Relaxed structures from a DFT study of Os on W's site in free-standing monolayer 2H-WSe2

They can include metastable forms and reference structures, such as a clean host or a free molecule. Learned potentials proposed many of the starting structures, and made any amorphous part.

A slab (OsSe72W35, charge -1, net moment 1 μB), relaxed in rev-vdW-DF2:
108
Lattice="19.8263 0 0 -9.9132 17.1701 0 0 0 19" pbc="T T F"
Se 0.01 2.041 7.729
Se 3.287 1.908 7.822
Se 6.595 1.903 7.828
Se 9.914 1.902 7.819
Se 13.234 1.899 7.828
Se 16.55 1.902 7.828
Se -1.649 4.799 7.826
Se 1.658 4.808 7.823
Se 4.953 4.771 7.815
Se 8.26 4.761 7.822
Se 11.572 4.758 7.821
Se 14.877 4.765 7.816
Se -3.302 7.642 7.819
Se 3.307 7.649 7.819
Se 6.606 7.624 7.82
Se 9.915 7.618 7.818
Se 13.224 7.621 7.819
Se 0.002 7.659 7.812
Se -4.959 10.492 7.819
Se -1.653 10.506 7.82
Se 1.654 10.506 7.817
Se 4.962 10.501 7.821
Se 8.252 10.47 7.821
Se 11.574 10.469 7.822
Se -6.601 13.342 7.785
Se 9.911 13.287 7.799
Se -3.313 13.36 7.827
Se -0.001 13.362 7.817
Se 3.314 13.361 7.829
Se 6.613 13.358 7.791
Se -4.986 16.214 7.815
Se -1.661 16.217 7.82
Se 1.659 16.218 7.824
Se 4.965 16.2 7.783
Se -8.348 16.193 7.901
Se 8.388 16.26 7.952
W 9.909 -0.001 9.5
Os 0.101 0.327 9.5
W -1.61 2.884 9.5
W 1.625 2.895 9.5
W 4.938 2.87 9.5
W 8.26 2.853 9.5
W 11.569 2.85 9.5
W 14.893 2.865 9.5
W -3.307 5.736 9.5
W 3.316 5.743 9.5
W 6.603 5.717 9.5
W 9.917 5.713 9.5
W 13.224 5.715 9.5
W 0.002 5.764 9.5
W -4.955 8.585 9.5
W -1.65 8.599 9.5
W 1.652 8.602 9.5
W 4.959 8.591 9.5
W 8.259 8.565 9.5
W 11.57 8.563 9.5
W -3.309 11.448 9.5
W 3.305 11.448 9.5
W 9.911 11.412 9.5
W -6.602 11.456 9.5
W 0.002 11.458 9.5
W 6.607 11.464 9.5
W 8.281 14.19 9.5
W 11.558 14.162 9.5
W -4.982 14.308 9.5
W -1.653 14.312 9.5
W 1.65 14.311 9.5
W 4.982 14.321 9.5
W 3.334 17.147 9.5
W -6.62 17.168 9.5
W -3.322 17.157 9.5
W 6.543 17.159 9.5
Se 8.388 16.26 11.048
Se -8.348 16.193 11.099
Se 3.287 1.909 11.178
Se 6.595 1.903 11.172
Se 9.914 1.902 11.181
Se 13.234 1.899 11.172
Se 16.55 1.902 11.172
Se -1.649 4.799 11.174
Se 1.658 4.808 11.177
Se 4.953 4.771 11.184
Se 8.26 4.761 11.178
Se 11.572 4.758 11.179
Se 14.877 4.765 11.184
Se -3.302 7.642 11.181
Se 3.307 7.649 11.181
Se 6.606 7.624 11.18
Se 9.915 7.618 11.181
Se 13.224 7.621 11.18
Se 0.002 7.659 11.187
Se -4.959 10.492 11.18
Se -1.653 10.506 11.18
Se 1.653 10.506 11.183
Se 4.962 10.5 11.179
Se 8.252 10.47 11.179
Se 11.574 10.468 11.178
Se -6.601 13.342 11.215
Se 9.912 13.286 11.201
Se -3.313 13.36 11.173
Se -0.001 13.362 11.183
Se 3.314 13.361 11.171
Se 6.612 13.358 11.209
Se -4.986 16.214 11.185
Se -1.661 16.217 11.18
Se 1.659 16.218 11.176
Se 4.965 16.2 11.218
Se 0.011 2.041 11.271
